Relaxed point defects in BeAs2Si2Ge (Cmc21)

Each is one defect in a periodic cell, named by the atoms that it adds and removes. Nearby atoms may have rearranged, and its site needn't be the most stable one. Unless it was free, the lattice is the bulk crystal's, which may come from another functional.

One interstitial H atom (As16Be8Ge8HSi16, charge +1), loosely relaxed in r2SCAN:
49
Lattice="-7.6161 0 6.2954 -7.6161 0 -6.2954 -5.7121 -9.8777 0" pbc="T T T"
Ge -9.511 -4.368 -3.959
As -7.589 -1.041 -3.998
As -11.415 -7.807 -3.92
Be -13.364 -8.773 -3.53
Si -11.42 -5.552 -3.207
Si -7.609 -5.53 -3.189
Be -9.563 -8.759 -3.098
Si -9.516 -2.141 -3.106
Si -5.672 -2.141 -3.109
H -13.341 -8.34 -1.947
As -17.163 -8.886 -0.823
As -9.567 -8.881 -0.822
Ge -15.239 -5.454 -0.812
Ge -11.434 -5.457 -0.816
Ge -7.623 -5.46 -0.809
As -13.298 -2.02 -0.738
As -9.512 -2.029 -0.736
As -5.668 -2.034 -0.739
As -13.358 -8.849 -0.519
Si -17.143 -4.277 -0.053
Si -19.06 -7.703 0.004
Si -7.647 -7.704 0.003
Si -13.33 -4.282 -0.049
Si -9.522 -4.288 -0.05
Si -5.713 -4.296 -0.046
Be -7.585 -1.2 0.015
Be -15.203 -1.113 0.008
Be -11.399 -1.101 0.045
Be -3.775 -1.099 0.04
Si -15.343 -7.654 0.111
Si -11.364 -7.648 0.119
Ge -13.311 -4.372 2.337
Ge -9.504 -4.366 2.338
Ge -5.701 -4.365 2.34
As -11.391 -0.971 2.323
As -7.585 -0.971 2.307
As -3.778 -0.971 2.319
As -7.685 -7.802 2.376
As -15.278 -7.805 2.465
As -11.431 -7.804 2.47
Si -11.409 -5.532 3.108
Si -7.604 -5.547 3.094
Be -9.539 -8.762 3.2
Be -13.359 -8.744 3.174
Si -9.496 -2.131 3.184
Si -5.685 -2.129 3.184
As -13.362 -8.879 5.46
Ge -11.428 -5.459 5.487
As -9.497 -2.016 5.557

One interstitial H atom (As16Be8Ge8HSi16, charge -1), relaxed in r2SCAN:
49
Lattice="-7.6161 0 6.2954 -7.6161 0 -6.2954 -5.7121 -9.8777 0" pbc="T T T"
Ge -9.54 -4.435 -3.996
As -7.6 -1.018 -3.988
As -11.51 -7.9 -3.785
Si -11.437 -5.618 -3.182
Si -7.634 -5.614 -3.224
Be -13.408 -8.808 -3.089
Be -9.568 -8.787 -3.094
Si -9.509 -2.198 -3.127
Si -5.696 -2.177 -3.124
As -17.117 -8.954 -0.878
As -13.338 -8.905 -0.812
As -9.524 -8.912 -0.827
Ge -15.271 -5.529 -0.83
Ge -11.458 -5.502 -0.795
Ge -7.65 -5.541 -0.826
As -13.306 -2.059 -0.75
As -9.48 -2.082 -0.745
As -5.683 -2.068 -0.746
Si -17.162 -4.281 -0.104
Si -13.375 -4.325 -0.072
Si -9.531 -4.34 -0.059
Si -5.745 -4.339 -0.077
Si -15.25 -7.778 0.024
Si -11.418 -7.754 0.035
Si -7.571 -7.79 0.003
Be -11.385 -1.155 0.006
Be -7.578 -1.136 0.026
Be -3.769 -1.141 0.007
Be -15.184 -1.05 -0.004
Si -18.594 -7.491 0.253
H -17.362 -6.786 0.836
Ge -13.348 -4.414 2.316
Ge -9.52 -4.408 2.332
Ge -5.71 -4.428 2.322
As -11.401 -1.01 2.298
As -7.586 -1.01 2.313
As -3.783 -1.026 2.293
As -15.26 -7.887 2.409
As -11.469 -7.866 2.407
As -7.656 -7.871 2.387
Be -9.557 -8.796 3.149
Si -11.441 -5.592 3.064
Si -7.622 -5.61 3.076
Be -13.371 -8.792 3.23
Si -9.503 -2.165 3.179
Si -5.692 -2.186 3.17
Ge -11.454 -5.462 5.433
As -13.232 -8.809 5.507
As -9.461 -2.018 5.544

One interstitial H atom (As16Be8Ge8HSi16, atomic moments summing to 0.5 μB), loosely relaxed in r2SCAN:
49
Lattice="-7.6161 0 6.2954 -7.6161 0 -6.2954 -5.7121 -9.8777 0" pbc="T T T"
As -11.401 -7.786 -3.969
Ge -9.517 -4.352 -3.959
As -7.585 -0.978 -3.99
Be -13.356 -8.683 -3.535
Si -11.415 -5.557 -3.207
Si -7.619 -5.52 -3.189
Be -9.573 -8.747 -3.105
Si -9.498 -2.118 -3.105
Si -5.687 -2.125 -3.11
H -13.349 -8.353 -2.111
As -17.137 -8.884 -0.834
As -9.591 -8.884 -0.832
Ge -15.237 -5.492 -0.807
Ge -11.443 -5.497 -0.81
Ge -7.625 -5.455 -0.813
As -13.291 -2.026 -0.717
As -9.504 -2.037 -0.724
As -5.678 -2.035 -0.73
As -13.369 -8.932 -0.452
Si -17.132 -4.286 -0.051
Si -13.333 -4.292 -0.055
Si -9.535 -4.3 -0.055
Si -19.03 -7.695 -0.023
Si -7.674 -7.697 -0.025
Si -5.711 -4.295 -0.041
Be -15.197 -1.1 0.025
Be -3.78 -1.098 0.047
Si -15.289 -7.702 0.122
Si -11.424 -7.701 0.122
Be -7.587 -1.216 0.088
Be -11.388 -1.096 0.051
As -7.687 -7.788 2.324
Ge -13.317 -4.365 2.333
Ge -9.506 -4.362 2.331
Ge -5.701 -4.373 2.346
As -11.387 -0.965 2.33
As -7.58 -0.982 2.348
As -3.784 -0.967 2.328
As -15.281 -7.79 2.476
As -11.428 -7.794 2.48
Si -7.613 -5.558 3.091
Si -11.41 -5.524 3.105
Be -13.359 -8.736 3.17
Be -9.524 -8.747 3.19
Si -9.496 -2.136 3.205
Si -5.68 -2.142 3.209
As -13.359 -8.866 5.46
Ge -11.425 -5.455 5.482
As -9.495 -2.022 5.578
